Relaxed structures from a DFT study of interstitial H near the interface of amorphous Al2O3 on amorphous InGaZn4O7

They can include metastable forms and reference structures, such as a clean host or a free molecule. Learned potentials proposed many of the starting structures, and made any amorphous part.

A periodic cell (Al52Ga11HIn11O155Zn44, charge +1), relaxed in r2SCAN:
274
Lattice="11 0 0 0 11 0 0 0 25.5228" pbc="T T T"
O 2.183 0.322 0.014
Al 3.624 1.357 0.041
Zn 3.571 4.391 0.047
Zn 0.556 1.334 0.183
O 5.521 3.895 0.168
O 8.564 7.759 0.178
Zn 2.278 6.941 0.335
Al 10.683 4.587 0.354
Zn 10.524 7.908 0.44
Zn 5.094 8.643 0.382
Ga 6.651 0.507 0.505
O 7.006 9.736 0.588
In 7.563 5.827 0.658
O 3.21 8.832 0.786
Zn 8.624 2.321 1.406
O 2.998 5.602 1.446
O 6.017 7.207 1.438
O 3.964 1.888 1.697
O 10.431 1.573 1.827
O 6.878 1.377 2.112
O 7.771 3.996 2.061
O 10.855 4.481 2.148
O 0.869 7.613 2.109
In 7.752 8.459 2.127
In 5.715 3.209 2.263
Zn 4.466 6.528 2.382
Zn 1.358 5.716 2.578
O 8.706 6.616 2.582
Zn 2.374 8.885 2.611
Zn 10.703 10.907 2.759
Ga 3.063 0.967 3.029
O 9.551 9.369 2.969
O 1.681 10.684 3.028
Zn 0.342 2.785 3.168
O 4.888 4.889 3.321
Zn 10.493 7.685 3.536
In 8.962 4.825 3.632
O 3.804 7.914 3.634
O 6.967 9.587 3.674
Zn 6.318 0.627 3.829
O 2.169 2.426 3.817
O 4.402 10.989 3.821
O 5.487 2.52 4.377
O 1.961 5.476 4.449
Zn 5.271 8.965 4.438
In 3.444 3.856 4.648
Ga 8.681 10.025 4.611
O 10.217 3.38 4.718
O 10.318 0.183 4.784
Zn 5.764 5.768 4.823
O 0.964 8.416 4.872
O 9.974 6.335 5.052
Zn 2.633 7.301 5.096
Zn 1.105 10.375 5.053
O 7.702 0.474 5.316
O 7.584 5.024 5.267
O 6.386 7.394 5.58
Zn 4.285 0.535 5.688
In 0.395 4.846 5.758
O 8.956 8.672 5.849
Zn 9.452 1.601 5.893
Ga 8.169 6.872 5.908
O 4.649 4.691 6.085
O 2.432 0.212 6.208
In 6.46 3.259 6.157
O 5.054 9.765 6.214
In 10.815 7.999 6.61
O 1.832 3.569 6.657
Zn 6.666 10.82 6.828
O 3.29 7.714 6.864
O 5.397 1.466 7.019
Zn 1.503 1.648 7.001
O 8.214 2.489 7.129
Zn 5.374 8.133 7.221
O 0.606 6.186 7.441
Zn 2.862 9.597 7.408
O 10.704 1.45 7.602
O 8.734 6.853 7.742
O 0.861 9.37 7.71
Zn 4.676 5.163 7.963
O 6.25 4.077 8.179
Zn 2.346 6.847 8.287
O 6.851 9.627 8.335
Zn 4.217 1.264 8.533
Zn 9.728 2.856 8.544
Ga 1.981 3.841 8.511
O 5.595 6.792 8.577
Zn 0.061 10.833 8.659
Zn 7.028 2.416 8.769
Zn 7.322 5.631 8.813
O 2.544 2.114 8.896
Zn 10.26 5.716 8.931
O 3.908 10.317 8.966
O 3.117 5.128 9.127
In 8.398 8.483 9.121
O 8.796 4.456 9.342
O 0.396 4.003 9.4
O 9.497 10.143 9.718
Zn 5.77 10.399 9.765
O 5.696 1.458 9.884
O 2.535 7.692 9.982
O 8.553 2.023 10.076
O 10.483 7.142 10.234
O 1.15 10.996 10.304
O 7.561 7.09 10.423
Zn 5.578 7.215 10.45
In 2.827 9.648 10.699
Ga 8.484 0.347 10.805
In 2.153 1.716 11.001
Ga 8.426 3.677 11.098
Ga 1.113 7.269 11.066
Zn 3.441 5.109 11.206
O 6.6 3.905 11.325
O 7.051 10.32 11.304
Ga 5.405 2.48 11.387
Zn 0.393 4.396 11.363
O 4.812 8.785 11.436
Zn 10.754 10.006 11.43
O 3.7 3.187 11.498
Zn 9.008 6.935 11.73
H 5.51 9.411 11.713
O 3.529 0.305 11.801
O 9.596 4.947 11.835
O 1.686 5.755 12.047
O 4.945 6.097 11.957
O 1.188 8.834 12.03
O 0.662 2.641 12.127
O 9.624 0.364 12.244
O 9.403 8.641 12.624
Zn 6.509 5.264 12.771
O 8.438 2.671 12.882
Zn 7.837 9.66 13.035
O 5.633 1.621 13.117
Ga 10.144 1.958 13.119
Zn 4.742 7.596 13.203
Al 4.113 0.537 13.427
O 8 6.23 13.609
Zn 0.012 8.58 13.686
Zn 9.65 5.252 13.796
O 2.954 7.514 13.888
Al 1.945 6.048 14.032
Ga 7.097 2.428 14.117
Zn 1.527 2.695 14.149
Zn 4.288 3.269 14.068
O 6.324 8.307 14.122
O 3.16 1.676 14.249
O 2.702 4.423 14.215
O 0.175 6.669 14.2
O 6.164 4.072 14.331
O 4.214 9.985 14.338
O 0.194 1.208 14.366
O 10.531 3.712 14.396
O 7.199 10.635 14.589
O 1.223 9.618 14.828
Al 2.84 8.921 14.945
Al 7.578 7.306 14.978
Al 5.777 9.758 15.26
Al 0.349 10.992 15.544
O 7.788 1.889 15.753
O 9.071 7.808 15.83
O 9.693 10.411 15.94
Al 8.113 0.182 15.976
O 4.319 5.704 15.989
O 1.754 5.984 15.959
Al 0.125 6.724 16.038
O 4.571 3.248 16.147
Al 10.745 3.775 16.122
Al 2.926 4.446 16.138
Al 5.875 4.778 16.062
O 6.803 6.376 16.23
O 1.478 3.243 16.254
O 5.324 0.162 16.547
O 10.07 5.41 16.579
O 3.179 8.406 16.585
O 6.399 8.913 16.701
O 0.887 0.53 17.047
O 7.376 4.149 16.979
Al 9.724 8.967 16.974
Al 4.824 1.787 17.105
O 0.325 8.193 17.067
O 9.833 2.855 17.247
Al 3.518 6.494 17.419
Al 1.601 1.988 17.53
Al 7.945 2.523 17.532
Al 8.527 5.361 17.546
O 7.731 0.043 17.725
Al 6.42 7.465 17.801
Al 1.915 8.651 17.834
O 3.272 1.531 17.934
O 3.05 4.736 17.92
Al 6.079 10.257 17.984
O 6.149 2.336 18.202
O 5.03 6.541 18.43
O 7.781 6.608 18.568
O 2.424 7.199 18.629
O 9.464 9.436 18.669
O 2.212 10.042 18.835
O 1.081 2.939 18.921
O 8.766 1.912 19.114
Al 10.184 3.075 19.111
O 9.163 4.579 19.096
O 5.96 8.822 19.071
Al 8.936 0.15 19.25
O 5.085 0.14 19.327
Al 3.324 0.346 19.254
Al 2.496 4.184 19.477
Al 5.734 3.1 19.72
O 3.932 3.111 20.099
O 6.452 4.692 20.058
O 1.13 5.295 20.071
Al 5.19 5.932 20.086
O 0.723 8.413 20.14
Al 9.995 8.507 20.064
Al 8.181 5.626 20.16
O 10.67 0.258 20.262
Al 2.019 6.962 20.338
Al 1.177 10.146 20.423
O 9.335 6.994 20.471
O 3.565 5.587 20.639
Al 5.03 8.649 20.574
O 7.745 10.802 20.558
O 2.441 0.427 20.793
Al 6.098 0.35 20.869
O 10.527 3.035 20.95
O 3.299 8.346 20.981
O 5.896 2.074 21.15
O 5.85 7.164 21.191
Al 0.566 4.367 21.429
O 9.519 9.19 21.648
Al 10.739 1.433 21.674
O 5.29 9.989 21.666
Al 4.246 2.639 21.848
O 8.367 5.552 22.033
O 2.184 3.765 22.055
O 1.825 6.645 22.146
Al 9.024 7.301 22.196
Al 8.399 10.484 22.231
O 0.949 10.068 22.363
O 9.228 1.129 22.521
Al 3.282 5.344 22.513
Al 2.347 0.322 22.585
O 3.955 1.155 22.778
O 4.71 4.091 22.815
Al 2.965 8.08 22.753
O 1.06 1.616 22.948
O 6.832 0.327 23
O 10.787 4.817 22.974
O 7.628 7.946 23.01
Al 5.969 7.228 23.086
O 4.204 6.84 23.166
Al 8.955 4.583 23.346
O 10.428 7.498 23.29
O 7.551 3.384 23.401
Al 10.613 9.316 23.381
Al 5.066 10.571 23.392
Al 7.897 1.664 23.549
O 3.253 9.854 23.5
Al 0.809 6.362 23.663
Al 1.64 3.271 23.779
O 8.963 9.953 23.902
Al 6.038 4.224 23.997
O 2.28 5.102 24.101
O 5.754 8.876 24.102
O 6.529 5.888 24.214
O 1.929 7.875 24.231
Al 7.7 8.894 24.56
O 3.019 2.742 24.76
Al 2.121 9.575 25.023
O 5.05 0.418 25.091
O 0.394 3.167 25.115
O 9.075 4.739 25.131
O 0.295 9.553 25.099
O 8.026 1.479 25.276
O 0.348 6.154 25.441

A periodic cell (Al52Ga11HIn11O155Zn44, net moment 1 μB), relaxed in r2SCAN:
274
Lattice="11 0 0 0 11 0 0 0 25.5228" pbc="T T T"
Al 3.619 1.35 0.028
Zn 3.559 4.386 0.051
Zn 0.553 1.331 0.197
O 5.507 3.881 0.159
O 8.56 7.751 0.171
Al 10.676 4.575 0.352
Zn 2.241 6.958 0.377
Zn 5.085 8.629 0.385
Ga 6.639 0.493 0.507
Zn 10.51 7.895 0.458
O 7.002 9.724 0.586
In 7.557 5.809 0.671
O 3.202 8.838 0.785
Zn 8.613 2.3 1.416
O 2.99 5.595 1.443
O 6.001 7.2 1.429
O 3.957 1.873 1.683
O 10.42 1.551 1.817
O 6.866 1.361 2.11
O 7.754 3.97 2.053
O 10.853 4.463 2.14
O 0.877 7.596 2.101
In 7.746 8.441 2.133
In 5.7 3.196 2.272
Zn 4.463 6.51 2.391
O 8.666 6.575 2.543
Zn 1.357 5.684 2.595
Zn 2.383 8.878 2.626
Zn 10.699 10.889 2.76
Ga 3.064 0.96 3.029
O 9.555 9.337 2.972
O 1.681 10.675 3.01
Zn 0.333 2.766 3.172
O 4.88 4.873 3.33
In 8.951 4.806 3.627
Zn 10.525 7.681 3.554
O 3.808 7.904 3.635
O 6.975 9.578 3.679
Zn 6.329 0.614 3.833
O 2.164 2.413 3.811
O 4.406 10.971 3.807
O 5.477 2.496 4.39
Zn 5.266 8.969 4.441
O 1.954 5.471 4.461
Ga 8.69 10.012 4.622
O 10.203 3.358 4.715
In 3.43 3.844 4.681
O 10.324 0.168 4.778
Zn 5.766 5.768 4.824
O 0.985 8.422 4.872
O 9.965 6.342 5.023
Zn 1.124 10.386 5.045
Zn 2.642 7.281 5.106
O 7.711 0.468 5.317
O 7.582 5.016 5.267
O 6.399 7.399 5.573
Zn 4.305 0.568 5.669
In 0.377 4.837 5.77
Zn 9.46 1.611 5.878
Ga 8.184 6.866 5.903
O 8.965 8.678 5.883
O 4.665 4.692 6.093
O 2.453 0.224 6.193
In 6.468 3.262 6.16
O 5.044 9.774 6.219
In 10.843 8.023 6.62
O 1.861 3.569 6.654
Zn 6.669 10.822 6.829
O 3.313 7.704 6.867
O 5.415 1.467 7.032
Zn 1.51 1.653 6.987
O 8.222 2.485 7.134
Zn 5.389 8.125 7.212
O 0.615 6.2 7.444
Zn 2.912 9.607 7.379
O 10.716 1.446 7.598
O 8.725 6.82 7.742
O 0.912 9.375 7.726
Zn 4.683 5.163 7.968
O 6.252 4.069 8.196
Zn 2.355 6.856 8.292
O 6.853 9.628 8.336
Zn 4.223 1.265 8.53
Zn 9.734 2.862 8.528
Ga 1.992 3.841 8.51
O 5.604 6.792 8.581
Zn 0.079 10.834 8.654
Zn 7.034 2.399 8.764
Zn 7.328 5.624 8.807
O 2.558 2.119 8.917
Zn 10.269 5.713 8.918
O 3.921 10.32 8.972
O 3.127 5.125 9.142
In 8.406 8.474 9.088
O 0.409 4.001 9.406
O 8.806 4.455 9.352
O 9.508 10.133 9.717
Zn 5.779 10.398 9.767
O 5.7 1.456 9.894
O 2.561 7.681 10
O 8.566 2.019 10.08
O 10.504 7.126 10.244
O 1.151 10.997 10.316
O 7.571 7.102 10.425
Zn 5.59 7.22 10.45
In 2.831 9.65 10.69
Ga 8.493 0.339 10.792
In 2.16 1.719 11.006
Ga 8.437 3.675 11.093
Ga 1.132 7.257 11.072
Zn 3.454 5.109 11.196
O 6.614 3.896 11.342
O 7.055 10.329 11.314
Ga 5.417 2.475 11.394
Zn 0.399 4.395 11.359
O 4.819 8.787 11.447
Zn 10.757 9.986 11.416
O 3.716 3.189 11.552
Zn 9.022 6.933 11.715
H 5.518 9.414 11.718
O 3.527 0.302 11.811
O 9.603 4.943 11.845
O 4.955 6.095 11.959
O 1.195 8.826 12.036
O 0.664 2.637 12.138
O 1.697 5.748 12.069
O 9.621 0.342 12.249
O 9.412 8.627 12.639
Zn 6.52 5.266 12.77
O 8.449 2.666 12.895
Zn 7.861 9.675 13.029
O 5.636 1.614 13.132
Ga 10.146 1.936 13.107
Zn 4.743 7.596 13.195
Al 4.11 0.537 13.434
O 8.004 6.224 13.622
Zn 0.026 8.574 13.685
Zn 9.657 5.254 13.798
O 2.961 7.512 13.9
Zn 4.283 3.27 14.033
Al 1.955 6.044 14.036
Ga 7.101 2.426 14.12
Zn 1.521 2.698 14.149
O 6.317 8.297 14.133
O 2.703 4.42 14.232
O 0.19 6.669 14.224
O 3.154 1.673 14.261
O 6.165 4.069 14.332
O 4.215 9.986 14.346
O 0.181 1.213 14.382
O 10.55 3.727 14.407
O 7.207 10.62 14.596
O 1.228 9.621 14.833
Al 2.845 8.922 14.949
Al 7.575 7.302 14.98
Al 5.78 9.747 15.257
Al 0.351 10.991 15.55
O 7.786 1.882 15.761
O 9.054 7.811 15.845
O 9.697 10.41 15.95
Al 8.114 0.175 15.981
O 4.327 5.695 15.996
O 1.778 5.986 15.985
O 4.571 3.24 16.143
Al 10.751 3.777 16.131
Al 2.942 4.426 16.143
Al 5.878 4.77 16.057
Al 0.148 6.715 16.055
O 6.809 6.367 16.239
O 1.482 3.239 16.265
O 5.326 0.159 16.549
O 10.079 5.413 16.598
O 3.179 8.409 16.59
O 6.381 8.905 16.707
O 7.379 4.144 16.977
Al 9.724 8.962 16.976
O 0.889 0.525 17.055
Al 4.823 1.781 17.101
O 0.326 8.193 17.071
O 9.836 2.853 17.248
Al 3.503 6.483 17.412
Al 1.603 1.983 17.537
Al 7.946 2.522 17.531
Al 8.52 5.366 17.543
O 7.729 0.025 17.728
Al 6.41 7.459 17.803
Al 1.917 8.65 17.837
O 3.274 1.524 17.937
O 3.057 4.721 17.928
Al 6.074 10.25 17.987
O 6.149 2.33 18.199
O 5.017 6.542 18.432
O 7.77 6.603 18.576
O 2.414 7.192 18.628
O 9.465 9.428 18.671
O 2.213 10.037 18.84
O 1.08 2.931 18.928
O 8.765 1.903 19.109
Al 10.181 3.07 19.11
O 9.152 4.571 19.093
O 5.96 8.816 19.076
Al 8.932 0.141 19.249
O 5.085 0.135 19.333
Al 3.325 0.342 19.26
Al 2.497 4.178 19.488
Al 5.73 3.088 19.719
O 3.93 3.095 20.101
O 6.444 4.682 20.052
O 1.122 5.291 20.067
Al 5.182 5.922 20.081
O 0.721 8.408 20.141
Al 9.994 8.497 20.065
Al 8.174 5.619 20.16
O 10.667 0.254 20.261
Al 2.014 6.956 20.337
Al 1.173 10.141 20.427
O 9.338 6.982 20.47
O 3.558 5.572 20.634
Al 5.027 8.636 20.574
O 7.745 10.793 20.557
O 2.439 0.418 20.797
Al 6.099 0.34 20.881
O 10.516 3.031 20.947
O 3.297 8.331 20.979
O 5.898 2.066 21.15
O 5.848 7.15 21.187
Al 0.556 4.364 21.426
O 9.514 9.182 21.644
Al 10.733 1.43 21.672
O 5.285 9.975 21.665
Al 4.248 2.626 21.849
O 2.175 3.76 22.042
O 8.358 5.545 22.029
O 1.821 6.637 22.143
Al 9.022 7.293 22.195
Al 8.398 10.474 22.23
O 0.941 10.063 22.365
O 9.222 1.122 22.519
Al 3.276 5.331 22.512
Al 2.34 0.314 22.591
O 3.954 1.142 22.774
O 4.706 4.082 22.808
Al 2.963 8.065 22.755
O 1.056 1.613 22.936
O 6.826 0.317 22.985
O 10.776 4.813 22.966
O 7.624 7.94 23.004
Al 5.968 7.214 23.087
O 4.203 6.825 23.159
Al 8.944 4.577 23.346
O 10.428 7.49 23.281
O 7.542 3.374 23.393
Al 10.61 9.305 23.388
Al 5.061 10.552 23.393
Al 7.889 1.655 23.548
O 3.249 9.838 23.49
Al 0.81 6.353 23.668
Al 1.635 3.264 23.774
O 8.958 9.945 23.898
Al 6.03 4.215 23.998
O 2.27 5.088 24.091
O 5.748 8.862 24.099
O 6.53 5.877 24.207
O 1.932 7.859 24.234
Al 7.697 8.883 24.562
O 3.019 2.737 24.746
Al 2.114 9.563 25.019
O 5.044 0.404 25.08
O 0.391 3.159 25.105
O 9.068 4.727 25.125
O 0.291 9.532 25.1
O 8.011 1.466 25.271
O 0.336 6.143 25.436
O 2.174 0.32 25.492

A periodic cell (Al52Ga11HIn11O155Zn44, charge -1), relaxed in r2SCAN:
274
Lattice="11 0 0 0 11 0 0 0 25.5228" pbc="T T T"
Al 3.61 1.353 0.029
O 5.493 3.881 0.147
Zn 3.549 4.397 0.052
Zn 0.546 1.343 0.201
O 8.553 7.755 0.157
Al 10.665 4.58 0.343
Zn 2.207 6.985 0.402
Zn 5.077 8.631 0.384
Ga 6.623 0.494 0.518
Zn 10.495 7.9 0.469
O 6.994 9.725 0.574
In 7.546 5.806 0.674
O 3.194 8.861 0.776
Zn 8.599 2.292 1.429
O 2.978 5.607 1.431
O 5.986 7.204 1.42
O 3.948 1.851 1.687
O 10.409 1.544 1.801
O 7.735 3.971 2.036
O 6.855 1.356 2.117
O 10.848 4.459 2.125
O 0.88 7.596 2.085
In 7.739 8.441 2.129
In 5.686 3.193 2.276
Zn 4.449 6.515 2.396
O 8.647 6.564 2.521
Zn 1.354 5.666 2.604
Zn 2.381 8.891 2.628
Zn 10.693 10.887 2.759
O 9.553 9.328 2.96
O 1.678 10.68 3.003
Ga 3.067 0.96 3.062
Zn 0.324 2.758 3.168
O 4.839 4.863 3.316
Zn 10.521 7.678 3.541
In 8.938 4.796 3.618
O 3.804 7.921 3.63
O 6.978 9.611 3.65
O 2.152 2.411 3.818
Zn 6.323 0.65 3.877
O 4.404 10.977 3.854
O 5.502 2.514 4.385
Zn 5.288 8.979 4.427
O 1.938 5.465 4.469
Ga 8.671 10.023 4.618
O 10.177 3.337 4.696
In 3.415 3.833 4.718
O 10.309 0.165 4.767
Zn 5.765 5.729 4.787
O 0.96 8.425 4.858
O 9.944 6.354 5.006
Zn 1.102 10.384 5.049
Zn 2.608 7.282 5.077
O 7.578 5.004 5.266
O 7.707 0.47 5.35
O 6.373 7.38 5.499
Zn 4.308 0.489 5.743
In 0.351 4.812 5.777
Zn 9.452 1.617 5.871
Ga 8.156 6.865 5.877
O 8.911 8.692 5.89
O 4.682 4.691 6.105
O 2.435 0.199 6.205
In 6.47 3.259 6.176
O 5.171 9.754 6.236
In 10.798 8.007 6.594
O 1.89 3.566 6.658
O 3.262 7.739 6.84
Zn 6.713 10.833 6.922
O 5.42 1.476 7.049
Zn 1.518 1.657 6.983
Zn 5.276 8.044 7.111
O 8.222 2.486 7.151
O 0.605 6.201 7.433
Zn 2.783 9.601 7.447
O 10.723 1.472 7.606
O 8.704 6.829 7.717
O 0.81 9.39 7.707
Zn 4.702 5.13 7.988
O 6.26 4.037 8.248
Zn 2.338 6.828 8.258
Zn 9.724 2.916 8.498
Ga 2.003 3.849 8.515
O 5.626 6.802 8.522
Zn 4.243 1.225 8.555
O 6.953 9.905 8.586
Zn 0.056 10.861 8.667
Zn 7.008 2.313 8.753
Zn 7.325 5.639 8.801
Zn 10.285 5.737 8.903
O 3.865 10.332 8.921
O 2.61 2.158 8.963
In 8.416 8.517 9.017
O 3.143 5.136 9.151
O 0.428 4.013 9.43
O 8.821 4.512 9.359
O 9.53 10.132 9.815
O 2.509 7.7 9.935
O 5.695 1.415 9.96
Zn 5.681 10.274 10.002
O 8.58 2.077 10.072
O 10.505 7.138 10.245
O 1.184 0.005 10.291
O 7.567 7.194 10.411
Zn 5.568 7.348 10.373
In 2.873 9.649 10.687
Ga 8.667 0.438 10.834
In 2.147 1.746 11.003
Ga 8.454 3.726 11.085
Ga 1.135 7.278 11.053
Zn 3.488 5.194 11.18
O 4.855 8.943 11.25
Ga 5.434 2.56 11.355
O 6.636 3.962 11.353
Zn 0.434 4.442 11.366
Zn 10.841 10.013 11.437
O 7.147 10.645 11.619
O 3.767 3.276 11.673
Zn 9.032 6.966 11.665
O 3.476 0.352 11.839
O 9.628 4.976 11.859
O 4.968 6.21 11.929
H 6.66 0.332 12.135
O 1.728 5.798 12.084
O 1.234 8.823 12.055
O 0.75 2.717 12.207
O 9.818 0.449 12.25
O 9.448 8.646 12.645
Zn 6.496 5.367 12.751
O 8.457 2.656 12.871
O 5.736 1.541 13.047
Zn 4.753 7.898 12.962
Ga 10.2 2.047 13.17
Zn 7.873 9.527 13.167
Al 4.146 0.57 13.419
O 8.002 6.257 13.633
Zn 0.066 8.588 13.69
Zn 9.676 5.327 13.798
Zn 4.278 3.386 13.893
O 3.036 7.562 13.886
Al 2.019 6.106 14.022
Ga 7.116 2.464 14.104
O 6.352 8.348 14.115
Zn 1.609 2.692 14.164
O 3.281 1.738 14.299
O 6.149 4.085 14.295
O 2.694 4.461 14.257
O 0.237 6.69 14.261
O 4.241 10.018 14.334
O 0.235 1.284 14.443
O 10.482 3.745 14.409
O 7.224 10.646 14.625
O 1.257 9.657 14.836
Al 2.875 8.951 14.946
Al 7.553 7.314 14.993
Al 5.787 9.784 15.271
Al 0.376 0.017 15.564
O 7.794 1.913 15.756
O 9.009 7.855 15.858
O 9.719 10.442 15.95
Al 8.137 0.212 15.987
Al 5.872 4.774 16.046
O 4.341 5.714 16.003
O 1.852 6.048 16.025
Al 10.749 3.785 16.119
Al 2.982 4.432 16.148
Al 0.216 6.721 16.085
O 4.594 3.279 16.153
O 6.799 6.377 16.246
O 1.486 3.269 16.263
O 5.328 0.181 16.554
O 10.109 5.44 16.603
O 3.188 8.458 16.595
O 6.345 8.913 16.71
O 7.394 4.167 16.956
Al 9.723 8.985 16.97
O 0.903 0.542 17.078
Al 4.828 1.809 17.086
O 0.329 8.222 17.065
O 9.843 2.87 17.247
Al 3.477 6.5 17.393
Al 1.609 2.012 17.539
Al 7.95 2.553 17.527
Al 8.525 5.396 17.529
O 7.734 0.031 17.723
Al 6.394 7.473 17.804
Al 1.924 8.684 17.834
O 3.282 1.548 17.931
O 3.063 4.729 17.937
Al 6.072 10.267 17.989
O 6.159 2.348 18.192
O 4.993 6.576 18.435
O 7.76 6.617 18.573
O 2.398 7.213 18.619
O 9.472 9.447 18.668
O 2.22 10.058 18.85
O 1.08 2.949 18.932
O 8.766 1.919 19.1
Al 10.181 3.088 19.106
O 9.147 4.588 19.081
O 5.972 8.836 19.084
Al 8.934 0.157 19.247
O 5.087 0.155 19.336
Al 3.327 0.37 19.263
Al 2.5 4.197 19.498
Al 5.727 3.097 19.712
O 6.435 4.695 20.037
O 3.929 3.096 20.099
O 1.111 5.311 20.059
Al 8.166 5.634 20.149
Al 5.171 5.933 20.071
O 0.719 8.429 20.142
Al 9.992 8.513 20.061
O 10.664 0.273 20.259
Al 2.005 6.974 20.33
Al 1.171 10.162 20.43
O 9.336 6.996 20.459
O 3.549 5.575 20.625
Al 5.026 8.643 20.57
O 7.746 10.81 20.552
O 2.436 0.438 20.799
Al 6.101 0.35 20.891
O 10.506 3.049 20.941
O 3.296 8.335 20.972
O 5.903 2.08 21.145
O 5.843 7.154 21.18
Al 0.546 4.384 21.421
O 9.507 9.196 21.635
Al 10.728 1.448 21.671
O 5.282 9.981 21.661
Al 4.253 2.631 21.845
O 2.163 3.774 22.026
O 8.349 5.556 22.014
O 1.816 6.648 22.135
Al 9.018 7.303 22.186
Al 8.396 10.488 22.226
O 0.932 10.081 22.364
O 9.218 1.136 22.519
Al 3.267 5.337 22.506
Al 2.335 0.328 22.597
O 3.954 1.149 22.767
O 4.699 4.09 22.797
Al 2.962 8.069 22.751
O 1.054 1.631 22.923
O 6.82 0.328 22.968
O 10.761 4.833 22.953
O 7.619 7.949 22.994
O 4.199 6.826 23.147
Al 5.964 7.218 23.081
Al 8.931 4.591 23.338
O 10.426 7.502 23.264
O 7.533 3.382 23.381
Al 10.604 9.313 23.388
Al 5.054 10.552 23.391
Al 7.88 1.665 23.55
O 3.245 9.84 23.476
Al 0.806 6.363 23.664
Al 1.634 3.274 23.768
O 8.95 9.954 23.891
Al 6.02 4.22 23.995
O 2.26 5.092 24.077
O 5.738 8.864 24.09
O 6.528 5.88 24.193
O 1.931 7.862 24.229
Al 7.691 8.888 24.558
O 3.017 2.746 24.743
Al 2.106 9.569 25.009
O 5.035 0.407 25.072
O 0.383 3.169 25.088
O 9.059 4.735 25.112
O 0.284 9.53 25.093
O 7.989 1.472 25.269
O 2.16 0.333 25.444
O 0.321 6.151 25.422
